Relaxed structures from a DFT study of an adatom of O on free-standing monolayer GeS (puckered)

They can include metastable forms and reference structures, such as a clean host or a free molecule. Learned potentials proposed many of the starting structures, and made any amorphous part.

A slab (Ge50OS50, charge -2), relaxed in r2SCAN+rVV10:
101
Lattice="17.6653 0 0 0 23.0312 0 0 0 19" pbc="T T F"
S 1.917 21.89 7.85
Ge 3.589 18.21 7.95
Ge 3.766 0.347 7.995
Ge 7.254 0.06 8.077
Ge 17.536 0.115 8.116
Ge 7.08 18.302 8.054
Ge 3.575 4.686 8.234
Ge 7.026 13.614 8.198
Ge 10.515 13.615 8.221
Ge 3.534 13.683 8.206
Ge 10.594 18.211 8.178
S 5.4 21.582 8.221
Ge 10.804 22.942 8.202
Ge 10.69 4.65 8.302
Ge 7.153 4.692 8.296
Ge 14.135 4.681 8.293
Ge 17.658 4.681 8.253
Ge 7.062 9.142 8.293
Ge 3.513 9.182 8.304
Ge 10.58 9.242 8.348
Ge 17.652 9.255 8.338
Ge 14.058 18.112 8.266
Ge 14.319 22.79 8.327
Ge 14.141 9.312 8.37
Ge 14.056 13.881 8.388
Ge 17.655 13.927 8.378
S 1.84 16.682 8.414
S 5.347 16.672 8.37
S 8.766 16.671 8.433
Ge 0.025 18.332 8.368
S 8.951 21.417 8.393
S 1.792 3.078 8.458
S 5.37 3.1 8.516
S 8.917 3.062 8.544
S 15.895 3.085 8.526
S 5.266 12.022 8.521
S 12.257 12.026 8.52
S 15.662 16.347 8.515
S 12.22 16.533 8.539
S 12.431 3.022 8.574
S 8.835 7.547 8.588
S 1.735 7.598 8.601
S 5.275 7.551 8.579
S 12.396 7.68 8.633
S 15.89 7.657 8.644
S 8.744 12.004 8.564
S 1.727 12.179 8.59
S 15.906 12.291 8.614
S 12.482 21.282 8.576
S 16.143 21.306 8.759
Ge 1.606 20.146 9.373
S 3.602 19.219 10.158
S 7.028 19.146 10.294
S 3.587 0.711 10.352
S 7.145 0.691 10.402
S 0.062 0.812 10.437
S 10.52 18.976 10.439
S 10.681 0.642 10.495
S 10.433 14.337 10.508
S 3.573 14.415 10.455
S 7 14.391 10.467
S 14.089 18.829 10.496
Ge 5.323 20.83 10.502
S 14.225 0.659 10.567
S 0.009 5.292 10.577
S 3.536 5.283 10.556
S 7.093 5.292 10.608
S 10.65 5.332 10.607
S 14.148 5.337 10.606
S 3.5 9.848 10.598
S 7.012 9.779 10.597
S 10.542 9.822 10.642
S 17.652 9.946 10.619
Ge 1.842 2.345 10.743
S 14.133 10.013 10.654
S 13.906 14.195 10.684
S 0.049 14.611 10.663
Ge 5.284 16.034 10.691
Ge 8.754 15.992 10.74
S 17.445 18.25 10.7
Ge 8.862 20.646 10.673
Ge 5.363 2.272 10.773
Ge 8.923 2.251 10.803
Ge 15.941 2.329 10.815
Ge 5.281 11.434 10.84
Ge 12.301 11.611 10.839
Ge 1.856 16.165 10.771
Ge 15.839 16.296 10.838
Ge 12.467 20.396 10.846
O 0.948 21.009 10.777
Ge 12.446 2.23 10.85
Ge 1.772 6.892 10.885
Ge 5.304 6.885 10.876
Ge 8.86 6.925 10.887
Ge 15.92 6.921 10.915
Ge 12.393 6.959 10.916
Ge 8.774 11.401 10.885
Ge 1.771 11.528 10.876
Ge 15.901 11.633 10.897
Ge 12.264 15.893 10.864
Ge 16.863 20.63 11.15

A slab (Ge50OS50, charge -2), relaxed in HSE06:
101
Lattice="17.7165 0 0 0 23.2662 0 0 0 19" pbc="T T F"
O 15.348 0.097 7.364
Ge 17.012 22.697 7.663
Ge 13.689 0.364 7.904
Ge 3.499 22.665 8.287
Ge 10.59 22.913 8.32
Ge 3.52 4.689 8.434
Ge 17.705 4.803 8.409
Ge 7.063 22.919 8.439
S 1.72 3.121 8.507
S 15.876 3.282 8.547
Ge 7.027 4.687 8.502
Ge 10.537 4.806 8.543
Ge 14.116 4.892 8.504
S 16.029 20.663 8.549
S 5.272 3.051 8.642
S 8.817 3.11 8.694
S 12.346 3.268 8.696
Ge 14.101 18.479 8.728
Ge 0.005 18.675 8.711
S 12.374 21.414 8.668
Ge 0.001 9.406 8.838
Ge 10.616 18.361 8.835
S 1.905 21.084 8.814
Ge 3.538 9.409 8.873
Ge 7.061 9.394 8.915
Ge 10.607 9.388 8.905
Ge 14.162 9.391 8.858
Ge 3.621 18.34 8.884
Ge 7.127 18.314 8.922
S 5.398 21.3 8.913
S 8.828 21.379 8.893
S 1.768 7.788 9.028
S 15.943 7.781 9.024
Ge 14.172 13.945 8.974
Ge 0.015 14.007 8.976
S 15.939 16.954 9.031
S 5.287 7.772 9.07
S 8.829 7.769 9.087
S 12.384 7.77 9.066
Ge 7.123 13.889 9.078
Ge 10.634 13.891 9.056
Ge 3.585 13.996 9.075
S 1.89 16.76 9.206
S 12.352 16.775 9.22
S 8.881 12.247 9.328
S 5.336 12.302 9.317
S 12.423 12.295 9.292
S 1.78 12.385 9.274
S 15.96 12.355 9.254
S 5.414 16.714 9.337
S 8.892 16.749 9.327
S 17.514 0.529 9.964
S 14.104 0.737 10.295
S 3.439 0.556 10.42
S 10.622 0.687 10.521
S 7.035 0.652 10.624
Ge 1.533 1.999 10.642
Ge 15.971 2.146 10.702
S 3.493 5.241 10.786
S 7.032 5.266 10.844
S 17.707 5.292 10.779
Ge 5.164 2.16 10.873
Ge 8.834 2.226 10.929
Ge 12.397 2.264 10.901
S 10.585 5.326 10.891
S 14.166 5.344 10.868
Ge 16.008 20.847 10.86
S 0.078 19.158 11.047
S 10.673 19.297 11.034
S 14.137 19.26 10.975
Ge 12.44 20.979 11.003
S 3.658 19.131 11.148
S 7.158 19.214 11.144
Ge 1.867 20.811 11.117
Ge 1.755 6.836 11.233
S 7.074 9.924 11.25
S 10.651 9.923 11.239
S 14.199 9.947 11.187
S 0 9.98 11.164
S 3.516 9.982 11.203
S 14.22 14.676 11.238
S 17.7 14.722 11.242
Ge 8.895 20.874 11.236
Ge 5.245 6.811 11.267
Ge 8.786 6.863 11.302
Ge 12.381 6.899 11.297
Ge 15.973 6.885 11.25
Ge 15.957 16.407 11.348
Ge 5.355 20.806 11.266
S 3.586 14.541 11.388
S 7.151 14.492 11.395
S 10.673 14.518 11.36
Ge 1.758 11.6 11.525
Ge 15.955 11.583 11.509
Ge 12.408 16.228 11.514
Ge 1.832 16.295 11.48
Ge 8.862 11.515 11.592
Ge 12.426 11.537 11.553
Ge 5.309 11.558 11.573
Ge 5.374 16.135 11.636
Ge 8.905 16.126 11.63

A slab (Ge50OS50), relaxed in r2SCAN+rVV10:
101
Lattice="17.6653 0 0 0 23.0312 0 0 0 19" pbc="T T F"
Ge 14.228 22.709 7.365
Ge 14.126 18.274 7.739
Ge 0.007 22.783 7.668
Ge 0.058 18.275 7.779
S 16.016 21.055 7.78
Ge 0.019 13.733 7.907
Ge 3.551 13.742 7.95
Ge 10.576 13.736 7.931
Ge 14.126 13.731 7.894
Ge 3.563 18.318 7.87
Ge 7.082 18.378 7.912
Ge 10.593 18.373 7.871
Ge 3.549 23.018 7.922
Ge 7.101 0.017 7.997
Ge 10.704 0.03 8.015
Ge 3.525 9.105 8.037
Ge 7.024 9.131 8.033
Ge 0.012 9.151 8.011
Ge 10.552 9.188 8.018
Ge 14.122 9.193 8.006
Ge 7.058 13.742 7.959
S 12.359 21.295 8.017
Ge 7.104 4.53 8.116
Ge 3.546 4.559 8.054
Ge 17.653 4.638 8.065
Ge 14.01 4.687 8.129
S 12.331 16.711 8.126
S 15.925 16.692 8.082
S 1.828 21.336 8.116
S 1.711 2.972 8.246
S 15.807 3.054 8.182
Ge 10.612 4.54 8.155
S 12.351 12.134 8.25
S 15.903 12.136 8.237
S 1.824 16.681 8.175
S 5.336 16.746 8.22
S 8.832 16.767 8.228
S 5.319 21.426 8.219
S 8.884 21.464 8.238
S 8.804 7.553 8.349
S 12.337 7.607 8.33
S 15.89 7.576 8.335
S 1.786 12.134 8.259
S 5.303 12.129 8.283
S 8.813 12.13 8.278
S 5.303 2.937 8.36
S 1.748 7.51 8.364
S 5.281 7.499 8.378
S 8.868 2.926 8.461
S 12.411 2.997 8.62
O 14.406 0.327 9.067
Ge 15.463 1.499 9.809
S 17.506 0.496 10.033
S 14.159 18.991 10.009
S 0.008 19.015 10.071
Ge 15.889 20.638 10.148
S 3.435 0.634 10.243
S 0.005 14.465 10.192
S 3.553 14.457 10.245
S 10.601 14.469 10.217
S 14.136 14.478 10.171
S 3.544 19.053 10.161
S 7.091 19.108 10.199
S 10.657 19.112 10.162
S 7.056 0.588 10.332
S -0.001 9.889 10.295
S 3.521 9.856 10.317
S 7.047 9.862 10.322
S 10.581 9.892 10.314
S 14.128 9.897 10.299
S 7.075 14.469 10.252
Ge 12.48 20.703 10.326
S 10.748 0.577 10.37
S 3.495 5.185 10.369
S 7.057 5.238 10.409
S 17.613 5.227 10.368
S 10.576 5.367 10.413
S 14.109 5.397 10.409
Ge 12.37 16.095 10.445
Ge 15.907 16.095 10.415
Ge 1.751 20.618 10.426
Ge 1.605 2.205 10.495
Ge 1.78 16.067 10.49
Ge 5.311 16.078 10.531
Ge 8.843 16.083 10.528
Ge 5.301 20.68 10.506
Ge 8.888 20.71 10.516
Ge 5.267 2.199 10.642
Ge 1.771 11.491 10.573
Ge 5.284 11.474 10.594
Ge 8.804 11.492 10.593
Ge 12.354 11.51 10.569
Ge 15.903 11.512 10.556
Ge 8.908 2.106 10.73
Ge 1.74 6.815 10.667
Ge 5.263 6.813 10.682
Ge 8.777 6.925 10.667
Ge 15.914 6.944 10.652
Ge 12.335 7.005 10.655
Ge 12.213 2.558 10.977
S 14.453 2.02 11.635

A slab (Ge50OS50), relaxed in HSE06:
101
Lattice="17.7165 0 0 0 23.2662 0 0 0 19" pbc="T T F"
Ge 14.286 22.821 7.366
Ge 0.009 22.933 7.724
Ge 14.171 18.422 7.911
S 16.076 21.203 7.906
Ge 0.065 18.418 7.951
Ge 3.577 18.464 8.042
Ge 10.624 18.526 8.038
Ge 3.556 23.22 8.022
Ge 7.124 -0.001 8.109
Ge 0.021 13.866 8.135
Ge 14.169 13.864 8.121
Ge 7.102 18.528 8.081
S 12.39 21.482 8.148
Ge 10.742 23.261 8.114
Ge 3.571 4.631 8.195
Ge 0.008 4.746 8.201
Ge 3.541 9.224 8.248
Ge 0.015 9.266 8.222
Ge 7.044 9.25 8.248
Ge 10.579 9.308 8.233
Ge 14.164 9.311 8.219
Ge 3.563 13.874 8.176
Ge 7.081 13.874 8.183
Ge 10.61 13.871 8.157
S 1.842 21.524 8.237
S 1.72 3.056 8.349
S 15.852 3.178 8.261
Ge 7.124 4.588 8.258
Ge 10.62 4.633 8.297
Ge 14.034 4.802 8.265
S 15.974 16.843 8.276
S 12.367 16.868 8.321
S 5.338 21.643 8.343
S 1.837 16.831 8.375
S 5.354 16.902 8.422
S 8.857 16.925 8.424
S 8.909 21.677 8.359
S 5.319 2.991 8.481
S 8.828 7.67 8.545
S 12.371 7.723 8.521
S 15.937 7.688 8.526
S 1.792 12.269 8.49
S 5.321 12.264 8.514
S 8.842 12.266 8.51
S 12.388 12.269 8.482
S 15.951 12.271 8.469
S 8.893 2.987 8.584
S 1.759 7.625 8.555
S 5.298 7.613 8.573
S 12.43 3.098 8.712
O 14.484 0.398 8.964
Ge 15.506 1.535 9.786
S 17.534 0.521 10.043
S 0.018 19.202 10.227
S 14.204 19.184 10.166
S 3.431 0.653 10.325
S 3.559 19.264 10.312
S 7.112 19.326 10.345
S 10.683 19.313 10.311
Ge 15.949 20.824 10.277
S 7.076 0.604 10.433
S 10.784 0.599 10.449
S 0.007 14.625 10.41
S 10.634 14.633 10.433
S 14.179 14.642 10.388
S 3.51 5.244 10.512
S 17.677 5.299 10.512
S 0 9.995 10.509
S 3.533 9.969 10.53
S 7.069 9.976 10.539
S 10.613 10.002 10.532
S 14.17 10.004 10.515
S 3.567 14.612 10.464
S 7.099 14.627 10.467
Ge 12.511 20.897 10.456
Ge 1.59 2.217 10.569
S 7.077 5.296 10.552
S 10.604 5.434 10.565
S 14.147 5.465 10.559
Ge 12.408 16.263 10.642
Ge 15.956 16.262 10.611
Ge 1.758 20.824 10.554
Ge 5.318 20.901 10.632
Ge 8.917 20.929 10.638
Ge 5.275 2.208 10.745
Ge 1.789 16.227 10.692
Ge 5.329 16.236 10.735
Ge 8.869 16.248 10.726
Ge 8.943 2.116 10.834
Ge 1.757 6.875 10.84
Ge 8.797 6.982 10.845
Ge 15.963 7.005 10.826
Ge 12.366 7.07 10.832
Ge 1.777 11.598 10.796
Ge 5.301 11.586 10.818
Ge 8.832 11.603 10.817
Ge 12.392 11.618 10.793
Ge 15.951 11.618 10.779
Ge 5.281 6.865 10.857
Ge 12.254 2.585 11.053
S 14.487 1.979 11.634

A slab (Ge50OS50, charge +2), relaxed in HSE06:
101
Lattice="17.7165 0 0 0 23.2662 0 0 0 19" pbc="T T F"
Ge 0.04 18.321 7.443
Ge 14.192 13.73 7.497
S 12.381 17.154 7.463
Ge 0.053 13.76 7.563
Ge 3.628 13.775 7.594
Ge 3.484 18.501 7.626
Ge 7.139 13.885 7.68
Ge 10.678 13.886 7.685
Ge 10.46 18.864 7.725
Ge 0.002 9.151 7.842
Ge 3.59 9.175 7.842
S 1.863 16.747 7.765
S 15.911 16.796 7.825
Ge 6.932 18.768 7.751
Ge 10.639 9.135 7.887
Ge 14.162 9.12 7.86
Ge 7.145 9.164 7.863
S 1.83 12.182 7.948
S 8.765 17.179 7.912
Ge 7.115 0.089 8.048
Ge 3.506 0.161 8.044
Ge 3.579 4.594 8.039
S 5.434 12.222 8.014
S 15.937 12.203 7.977
S 12.377 12.266 8.042
S 5.293 17.032 7.999
Ge 7.135 4.503 8.056
Ge 10.632 4.512 8.106
Ge 14.106 4.601 8.122
Ge 17.693 4.644 8.106
Ge 14.306 18.588 8.085
S 1.648 21.74 8.101
Ge 17.469 0.026 8.158
S 5.368 7.592 8.25
S 8.956 12.37 8.157
S 5.249 21.774 8.201
S 12.396 7.548 8.288
S 1.796 7.594 8.251
S 8.882 7.553 8.273
S 15.945 7.559 8.276
S 8.881 21.671 8.317
Ge 10.81 23.143 8.279
S 5.321 2.932 8.395
S 1.772 3.034 8.439
S 8.883 2.879 8.459
S 12.396 2.942 8.527
S 15.906 3.041 8.482
Ge 14.254 23.173 8.584
S 12.531 21.437 8.747
S 16.044 21.73 9.216
Ge 12.574 16.295 9.507
S 17.634 18.851 9.733
S 0.059 14.519 9.843
S 14.146 14.715 9.796
S 3.601 14.538 9.88
S 7.15 14.73 9.941
Ge 1.474 20.388 9.887
S 10.771 15.092 10.039
S 0.013 10.018 10.098
S 3.594 10.019 10.099
S 7.15 10.01 10.138
S 14.177 9.984 10.122
Ge 1.82 16.155 10.115
Ge 16.092 16.194 10.148
S 10.414 19.11 10.12
S 3.418 19.29 10.053
S 6.914 19.341 10.105
S 10.659 9.978 10.165
Ge 8.749 16.54 10.232
S 7.098 5.295 10.327
S 3.577 5.364 10.317
Ge 1.814 11.634 10.305
Ge 15.951 11.6 10.333
Ge 5.279 16.189 10.291
S 7.07 0.576 10.391
S 3.513 0.667 10.376
S 0.018 0.98 10.421
S 10.617 5.325 10.377
S 0.019 5.385 10.382
S 14.164 5.364 10.405
Ge 5.372 11.631 10.355
Ge 12.419 11.578 10.397
S 13.602 18.088 10.43
S 10.632 0.606 10.55
Ge 8.908 11.581 10.48
Ge 5.171 20.998 10.457
Ge 8.846 6.929 10.608
Ge 1.817 7.003 10.586
Ge 5.368 6.956 10.579
Ge 12.367 6.961 10.635
Ge 15.942 6.998 10.622
Ge 8.732 20.851 10.553
Ge 5.333 2.232 10.698
S 14.144 0.86 10.762
Ge 8.836 2.202 10.768
Ge 1.929 2.46 10.751
Ge 15.88 2.56 10.819
Ge 12.322 20.303 10.827
Ge 12.278 2.378 10.866
O 1.003 21.34 11.27
Ge 17.081 22.064 11.557

A slab (Ge50OS50, charge +2), relaxed in HSE06:
101
Lattice="17.7165 0 0 0 23.2662 0 0 0 19" pbc="T T F"
Ge 0 16.856 7.275
S -0.002 19.419 7.59
S 1.804 22.305 7.841
S 15.913 22.304 7.841
Ge 3.471 18.053 7.965
Ge 14.247 18.053 7.965
Ge 0 0.73 8.119
Ge 3.773 0.454 8.248
Ge 13.944 0.454 8.248
Ge 7.158 0.125 8.337
Ge 10.558 0.125 8.337
Ge 7.052 18.529 8.325
Ge 10.665 18.53 8.325
S 5.297 21.831 8.345
S 12.42 21.831 8.345
S 8.858 21.691 8.506
S 1.846 16.431 8.672
S 15.872 16.43 8.672
Ge 0 4.844 8.763
Ge 3.63 4.799 8.832
Ge 14.087 4.799 8.831
Ge 0 13.638 8.764
Ge 3.611 13.689 8.798
Ge 14.106 13.688 8.798
S 5.312 16.874 8.808
S 12.405 16.874 8.808
S 8.859 17.016 8.838
S 1.802 3.198 8.875
S 15.915 3.198 8.875
Ge 7.15 4.694 8.936
Ge 10.566 4.694 8.936
Ge 7.104 13.759 8.868
Ge 10.614 13.758 8.867
S 5.353 3.101 9.037
S 12.364 3.101 9.037
Ge 0 9.2 8.991
Ge 3.588 9.203 9.035
Ge 14.129 9.203 9.035
S 8.858 2.995 9.127
Ge 7.116 9.216 9.113
Ge 10.601 9.216 9.113
Ge 1.389 20.515 9.086
Ge 16.328 20.516 9.087
S 1.803 12.132 9.199
S 15.914 12.132 9.199
S 1.792 7.606 9.31
S 15.925 7.606 9.31
S 5.374 12.162 9.344
S 12.343 12.162 9.344
S 5.35 7.601 9.385
S 8.858 7.596 9.434
S 12.366 7.601 9.385
S 8.858 12.227 9.394
S 3.079 19.461 9.997
S 14.638 19.461 9.998
O 0.001 20.774 10.177
S 0 0.695 10.477
S 6.952 19.514 10.515
S 10.765 19.514 10.515
S 3.5 0.615 10.603
S 14.216 0.615 10.603
Ge 5.157 21.143 10.595
Ge 12.56 21.144 10.595
S 7.038 0.463 10.731
S 10.679 0.463 10.731
Ge 8.858 21.055 10.817
S 0 14.535 11.002
S 3.557 14.635 11.04
S 14.16 14.635 11.04
Ge 1.75 2.249 11.072
Ge 15.967 2.249 11.072
S 0 5.204 11.132
S 7.087 14.824 11.057
S 10.63 14.824 11.057
Ge 1.739 16.183 11.105
Ge 15.978 16.183 11.105
Ge 5.295 2.116 11.223
Ge 12.421 2.116 11.223
S 3.544 5.199 11.193
S 14.173 5.199 11.193
Ge 5.255 16.346 11.202
Ge 12.462 16.346 11.202
Ge 8.859 16.463 11.208
Ge 8.858 1.999 11.298
S 7.09 5.183 11.286
S 10.626 5.183 11.286
S 0 9.916 11.29
S 3.545 9.916 11.337
S 14.171 9.915 11.338
S 7.096 9.914 11.424
S 10.621 9.913 11.424
Ge 1.77 6.799 11.579
Ge 15.947 6.799 11.579
Ge 1.773 11.529 11.556
Ge 15.944 11.528 11.556
Ge 5.317 6.786 11.654
Ge 8.858 6.783 11.703
Ge 12.399 6.786 11.653
Ge 5.319 11.522 11.674
Ge 8.858 11.529 11.725
Ge 12.398 11.521 11.674

A slab (Ge50OS50, charge +1, net moment 1 μB), relaxed in HSE06:
101
Lattice="17.7165 0 0 0 23.2662 0 0 0 19" pbc="T T F"
Ge 14.284 22.393 7.376
Ge 0.046 22.639 7.826
O 14.815 0.656 8.173
Ge 3.553 23.065 8.285
S 16.071 21.02 8.366
Ge 7.126 23.164 8.45
S 15.877 3.448 8.452
Ge 0.068 18.326 8.544
Ge 10.743 23.183 8.491
S 1.732 3.206 8.612
Ge 3.59 4.752 8.6
Ge 0.061 4.955 8.606
Ge 13.985 4.951 8.646
Ge 3.588 18.369 8.64
Ge 14.155 18.362 8.559
S 1.884 21.345 8.607
Ge 7.096 4.66 8.664
Ge 10.575 4.709 8.683
Ge 7.106 18.443 8.697
Ge 10.64 18.466 8.692
S 5.301 3.063 8.808
S 12.437 21.533 8.808
S 5.355 21.555 8.766
S 8.913 21.612 8.828
S 8.855 3.048 8.916
S 12.401 3.165 8.919
Ge 3.543 9.315 8.949
Ge 17.713 9.335 8.926
Ge 14.148 9.357 8.937
Ge 0.012 13.861 8.897
Ge 3.563 13.864 8.943
Ge 10.615 13.86 8.945
Ge 14.164 13.859 8.902
Ge 7.053 9.317 8.96
Ge 10.584 9.355 8.959
Ge 7.09 13.857 8.957
S 15.954 16.806 8.981
S 1.846 16.769 9.075
S 5.37 16.843 9.139
S 12.363 16.829 9.075
S 1.764 7.711 9.19
S 5.298 7.694 9.216
S 8.825 7.726 9.203
S 15.923 7.732 9.167
S 12.362 7.762 9.203
S 8.873 16.896 9.15
S 1.786 12.275 9.28
S 5.328 12.27 9.315
S 8.851 12.27 9.326
S 12.386 12.275 9.296
S 15.942 12.277 9.266
Ge 15.522 1.498 9.526
S 17.534 0.527 9.968
S 3.386 0.658 10.532
S 7.04 0.643 10.73
Ge 1.51 2.188 10.745
S 10.715 0.686 10.762
S 0.035 19.218 10.782
S 14.215 19.236 10.785
Ge 15.984 20.863 10.771
S 3.567 19.301 10.866
S 7.109 19.383 10.915
S 10.67 19.36 10.93
Ge 5.204 2.203 11.043
S 3.505 5.206 10.964
S 7.059 5.236 11.004
S 10.587 5.326 11.018
S 14.141 5.328 11.011
S 17.691 5.254 10.971
Ge 1.762 20.874 10.979
Ge 12.518 20.924 11.108
Ge 5.306 20.955 11.104
Ge 8.906 20.982 11.145
Ge 8.875 2.17 11.159
Ge 12.358 2.528 11.234
S 17.708 9.962 11.247
S 3.569 14.625 11.225
S 7.107 14.645 11.234
S 0.004 14.653 11.165
S 10.634 14.653 11.217
S 14.182 14.664 11.165
S 7.071 9.95 11.284
S 3.532 9.954 11.269
S 10.613 9.966 11.287
S 14.167 9.969 11.261
Ge 15.959 16.293 11.341
S 14.417 1.372 11.378
Ge 1.757 6.811 11.426
Ge 5.272 6.78 11.443
Ge 8.796 6.857 11.445
Ge 15.942 6.88 11.414
Ge 1.792 16.252 11.414
Ge 12.413 16.275 11.411
Ge 12.365 6.903 11.454
Ge 5.328 16.246 11.474
Ge 8.871 16.262 11.477
Ge 5.301 11.549 11.612
Ge 1.764 11.564 11.58
Ge 8.836 11.551 11.624
Ge 12.395 11.566 11.597
Ge 15.946 11.576 11.57

A slab (Ge50OS50, charge +1, net moment 1 μB), relaxed in HSE06:
101
Lattice="17.7165 0 0 0 23.2662 0 0 0 19" pbc="T T F"
Ge 0.003 18.292 7.564
Ge 3.564 13.788 7.739
Ge 3.498 18.442 7.711
Ge 7.073 13.832 7.781
Ge 17.705 13.839 7.764
Ge 10.596 13.917 7.826
Ge 14.124 13.889 7.788
S 12.325 17.008 7.779
Ge 6.981 18.642 7.82
Ge 10.498 18.673 7.799
Ge 3.568 4.618 7.929
Ge 7.116 4.554 7.95
Ge 3.542 9.241 7.865
Ge 7.101 9.24 7.883
Ge 10.614 9.228 7.903
Ge 14.138 9.222 7.897
Ge 17.679 9.23 7.871
S 1.843 16.728 7.899
Ge 7.161 0.023 7.979
Ge 3.541 0.104 7.956
Ge 10.616 4.565 7.989
Ge 14.093 4.645 7.999
Ge 17.687 4.67 7.987
S 15.893 16.784 7.974
S 8.755 17.032 8.045
Ge 14.215 18.568 8.025
S 1.683 21.696 8.049
Ge 17.488 23.236 8.032
S 1.756 12.216 8.078
S 5.342 12.189 8.101
S 5.284 16.961 8.11
S 1.751 7.641 8.201
S 5.322 7.642 8.198
S 8.855 7.623 8.223
S 12.376 7.623 8.246
S 15.912 7.62 8.233
S 8.871 12.293 8.185
S 12.355 12.321 8.184
S 15.879 12.299 8.154
S 5.287 21.73 8.166
Ge 10.793 23.13 8.169
S 8.867 2.938 8.326
S 1.764 3.048 8.299
S 5.315 2.966 8.268
S 15.893 3.072 8.324
S 8.902 21.623 8.313
S 12.382 2.984 8.374
Ge 14.261 23.15 8.431
S 12.52 21.485 8.652
S 16.055 21.704 9.103
S 17.677 18.878 9.838
Ge 1.517 20.41 9.891
S 3.552 14.517 10.027
S 0.017 14.567 10.044
Ge 12.443 16.409 9.999
S 7.069 14.617 10.06
S 10.616 14.811 10.103
S 14.1 14.774 10.086
S 3.461 19.321 10.107
S 6.949 19.321 10.143
S 7.074 5.321 10.226
S 3.549 5.365 10.211
S 3.532 9.975 10.154
S 7.092 9.971 10.182
S 10.617 9.979 10.198
S 14.143 9.986 10.183
S 17.686 9.993 10.155
S 10.481 19.078 10.172
S 7.078 0.631 10.294
S 3.521 0.69 10.265
S 0.002 0.994 10.266
S 10.6 5.345 10.269
S 14.144 5.368 10.292
S 17.712 5.377 10.271
Ge 1.797 16.174 10.258
Ge 16.017 16.256 10.31
S 10.63 0.67 10.424
Ge 1.763 11.601 10.406
Ge 5.312 11.582 10.428
Ge 5.263 16.137 10.405
Ge 8.76 16.323 10.359
S 13.893 18.537 10.376
Ge 5.243 21.004 10.442
Ge 8.827 6.947 10.533
Ge 1.786 6.992 10.511
Ge 5.332 6.963 10.504
Ge 8.845 11.58 10.496
Ge 12.374 11.59 10.49
Ge 15.916 11.591 10.462
S 14.145 0.886 10.595
Ge 5.333 2.27 10.569
Ge 8.839 2.261 10.636
Ge 1.915 2.465 10.606
Ge 12.352 6.971 10.563
Ge 15.922 6.989 10.551
Ge 8.807 20.798 10.56
Ge 12.289 2.414 10.711
Ge 15.87 2.577 10.654
Ge 12.389 20.394 10.804
O 1.03 21.431 11.221
Ge 17.068 22.093 11.436

A slab (Ge50OS50, charge +1, net moment 1 μB), relaxed in HSE06:
101
Lattice="17.7165 0 0 0 23.2662 0 0 0 19" pbc="T T F"
Ge 3.551 9.194 7.672
Ge 7.1 9.203 7.67
Ge 10.628 9.204 7.692
Ge 14.17 9.199 7.706
Ge 17.712 9.189 7.689
Ge 3.534 13.876 7.692
Ge 7.069 13.9 7.712
Ge 10.613 13.904 7.742
Ge 17.692 13.872 7.721
Ge 3.593 4.549 7.797
Ge 7.135 4.483 7.808
Ge 10.661 4.5 7.826
Ge 0.01 4.586 7.823
Ge 14.147 4.571 7.826
Ge 14.144 13.902 7.787
Ge 17.65 18.549 7.851
Ge 3.547 18.59 7.914
Ge 3.61 0.051 8.002
S 1.776 7.594 8.017
S 5.331 7.603 8.006
S 8.864 7.599 8.015
S 12.398 7.607 8.035
S 15.941 7.593 8.04
S 1.75 12.277 7.986
S 5.309 12.276 7.975
S 8.846 12.302 8.003
S 12.383 12.3 8.049
S 15.913 12.292 8.04
Ge 7.052 18.691 7.986
Ge 7.21 23.246 7.993
Ge 17.631 0.025 8.092
S 1.769 16.978 8.111
Ge 10.556 18.733 8.072
Ge 10.807 23.101 8.105
S 5.34 2.904 8.187
S 8.903 2.889 8.212
S 12.431 2.927 8.241
S 1.802 2.989 8.187
S 15.937 3.001 8.187
S 5.293 17.037 8.223
S 15.842 16.969 8.184
S 8.815 17.072 8.218
S 12.349 17.052 8.23
S 1.775 21.634 8.171
S 5.358 21.682 8.268
Ge 14.301 23.102 8.295
S 8.939 21.589 8.382
Ge 14.113 18.479 8.51
S 12.541 21.461 8.616
S 16.127 21.652 8.852
S 3.541 9.946 9.963
S 10.613 9.947 9.989
S 14.163 9.94 10.005
S 17.714 9.936 9.982
S 7.084 9.953 9.964
S 3.526 14.538 10.014
S 7.056 14.572 10.038
S 17.709 14.566 10.041
S 0.019 5.347 10.1
S 3.578 5.346 10.064
S 7.103 5.31 10.063
S 10.634 5.335 10.084
S 14.172 5.358 10.101
S 10.582 14.596 10.06
S 14.136 14.59 10.128
Ge 1.694 20.513 10.102
S 0.039 19.007 10.202
S 3.55 0.7 10.277
S 7.128 0.674 10.282
S 10.691 0.676 10.344
S 0.023 0.933 10.318
Ge 5.352 6.948 10.324
Ge 8.859 6.938 10.333
Ge 1.803 6.959 10.339
Ge 1.769 11.537 10.289
Ge 5.311 11.547 10.278
Ge 12.383 11.53 10.339
Ge 15.941 11.524 10.332
Ge 8.845 11.55 10.303
S 3.583 19.373 10.343
S 7.032 19.35 10.309
Ge 12.389 6.961 10.357
Ge 15.952 6.963 10.364
Ge 1.776 16.139 10.399
S 10.557 19.199 10.413
S 14.214 0.811 10.463
Ge 5.351 2.304 10.517
Ge 8.91 2.294 10.542
Ge 1.855 2.453 10.526
Ge 15.949 2.512 10.539
Ge 5.279 16.109 10.464
Ge 15.94 16.112 10.501
Ge 8.805 16.177 10.46
Ge 12.34 16.158 10.53
Ge 12.396 2.376 10.588
S 14.161 19.075 10.636
Ge 5.381 21.082 10.576
Ge 8.862 20.89 10.683
Ge 12.417 20.691 10.889
Ge 16.834 21.16 11.263
O 0.958 21.5 11.33
